Relaxed point defects in BaCu2S2 (C2/m)

Each is one defect in a periodic cell, named by the atoms that it adds and removes. Nearby atoms may have rearranged, and its site needn't be the most stable one. Unless it was free, the lattice is the bulk crystal's, which may come from another functional.

One interstitial H atom (Ba10Cu20HS20, charge +1), loosely relaxed in r2SCAN:
51
Lattice="4.7297 3.9995 -7.3873 -7.8547 5.9992 1.484 3.125 9.9986 5.9032" pbc="T T T"
Cu 3.183 5.998 -6.539
S 2.547 8.013 -5.599
S 2.576 4.025 -5.413
Ba 0.297 6.056 -4.456
S -2.021 8.03 -4.467
Cu -3.04 10.06 -4.531
S -1.928 12.048 -4.492
Ba 0.384 10.014 -4.366
H 2.239 4.01 -3.095
Ba 4.361 10.014 -3.039
S 2.201 8.016 -1.82
S 2.222 12.011 -1.77
S 2.204 4 -1.706
Ba -3.443 7.949 -1.552
Ba -3.439 12.084 -1.557
S -1.106 6.006 -1.479
S -1.152 10.025 -1.48
Cu -0.071 8.044 -1.395
S -1.12 14.023 -1.425
Cu -0.126 3.979 -1.328
Cu -0.046 12.004 -1.338
Cu -0.048 16.026 -1.316
Cu 1.457 6.068 -0.84
Cu 1.537 9.999 -0.808
Cu 1.54 14.009 -0.775
Cu 6.332 12.049 -0.634
S -5.656 5.988 -0.346
Cu -6.361 7.93 0.65
Cu -1.543 5.988 0.777
Cu -1.542 9.992 0.782
Cu -1.543 14.011 0.825
Cu 0.083 4.016 1.334
Cu 0.044 7.97 1.327
Cu 0.041 11.993 1.344
S 1.181 5.99 1.419
S 1.108 9.979 1.439
Cu 0.04 16.004 1.363
Ba 3.5 8.024 1.548
Ba 3.426 11.948 1.473
S 1.125 13.997 1.475
S -2.226 8.002 1.749
S -2.231 11.998 1.761
S -2.225 16.018 1.777
Ba -4.281 10.004 3.162
Ba -0.38 9.993 4.303
Ba -0.386 14.005 4.346
S 1.962 8.007 4.485
S 1.981 11.973 4.491
Cu 3.056 9.972 4.564
S -2.508 11.997 5.619
Cu -3.192 14.005 6.575

One interstitial H atom (Ba10Cu20HS20, charge -1), relaxed in r2SCAN:
51
Lattice="4.7297 3.9995 -7.3873 -7.8547 5.9992 1.484 3.125 9.9986 5.9032" pbc="T T T"
Cu 3.146 5.982 -6.551
S 2.509 7.983 -5.571
Cu -3.062 9.997 -4.568
S -1.978 11.991 -4.465
S -1.981 7.993 -4.416
Ba 0.39 5.981 -4.306
Ba 0.363 9.981 -4.338
Ba 4.365 9.965 -3.032
S 1.861 3.994 -2.045
S 2.254 7.936 -1.763
Ba -3.559 8.122 -1.553
S 2.341 11.974 -1.628
S -1.104 13.975 -1.475
Cu -0.299 4.026 -1.397
S -1.282 6.051 -1.396
S -0.981 9.994 -1.443
Ba -3.427 11.911 -1.445
Cu -0.037 15.98 -1.351
Cu -0.038 7.936 -1.312
Cu 0.052 12.026 -1.322
Cu 1.508 5.926 -0.837
Cu 1.53 9.943 -0.79
Cu 1.619 14 -0.766
Cu 6.318 11.979 -0.707
S -5.687 6.029 -0.298
H -3.459 9.941 0.292
S 5.665 13.969 0.298
Cu -6.467 8.055 0.643
Cu -1.914 9.887 0.72
Cu -1.447 13.964 0.79
Cu -1.554 6.01 0.873
Cu 0.038 3.984 1.332
S 1.159 5.97 1.413
Cu 0.113 8.025 1.359
Cu 0.117 11.925 1.377
Cu 0.061 15.998 1.375
Ba 3.51 7.978 1.54
S 1.233 9.975 1.488
Ba 3.51 12.005 1.546
S 1.147 13.996 1.482
S -2.209 15.981 1.761
S -2.055 12.045 1.984
S -2.025 7.918 2.106
Ba -4.363 9.974 2.865
Ba -0.439 9.954 4.282
Ba -0.462 14.01 4.33
S 1.991 7.979 4.432
Cu 3.012 10.011 4.535
S 1.865 11.977 4.471
S -2.487 12.005 5.688
Cu -3.207 14.031 6.614

One interstitial H atom (Ba10Cu20HS20, atomic moments summing to 0.8 μB), loosely relaxed in r2SCAN:
51
Lattice="4.7297 3.9995 -7.3873 -7.8547 5.9992 1.484 3.125 9.9986 5.9032" pbc="T T T"
Cu 3.181 5.989 -6.593
S 2.514 7.977 -5.601
Cu -3.068 9.99 -4.559
S -1.987 7.986 -4.434
Ba 0.361 9.972 -4.375
S -1.986 11.987 -4.44
Ba 0.378 5.966 -4.333
Ba 4.359 9.99 -3.01
S 1.996 3.983 -1.912
S 2.228 7.954 -1.773
S 2.261 11.988 -1.679
Ba -3.548 8.064 -1.565
S -1.04 9.991 -1.47
Ba -3.481 11.932 -1.52
S -1.139 13.983 -1.454
Cu -0.203 4.014 -1.352
S -1.229 6.026 -1.409
Cu -0.054 7.953 -1.346
Cu -0.018 12.018 -1.335
Cu -0.053 15.985 -1.349
Cu 1.52 5.955 -0.812
Cu 1.524 9.961 -0.811
Cu 1.546 14.01 -0.778
Cu 6.314 11.984 -0.699
S -5.65 6.007 -0.282
H -3.311 9.94 0.334
S 5.654 13.985 0.29
Cu -6.403 8.014 0.682
Cu -1.791 9.943 0.73
Cu -1.477 13.981 0.811
Cu -1.53 6.003 0.855
Cu 0.064 8.011 1.345
Cu 0.046 3.985 1.356
S 1.143 5.981 1.439
Cu 0.064 11.958 1.378
Cu 0.054 15.999 1.367
Ba 3.489 7.989 1.548
S 1.132 9.982 1.45
Ba 3.484 11.997 1.538
S 1.133 13.993 1.477
S -2.216 15.987 1.77
S -2.122 12.041 1.917
S -2.092 7.932 2.007
Ba -4.369 9.989 2.994
S 1.994 7.984 4.439
Ba -0.398 9.975 4.368
S 1.941 11.97 4.446
Ba -0.42 13.974 4.364
Cu 3.061 9.986 4.554
S -2.512 11.988 5.649
Cu -3.19 13.997 6.599
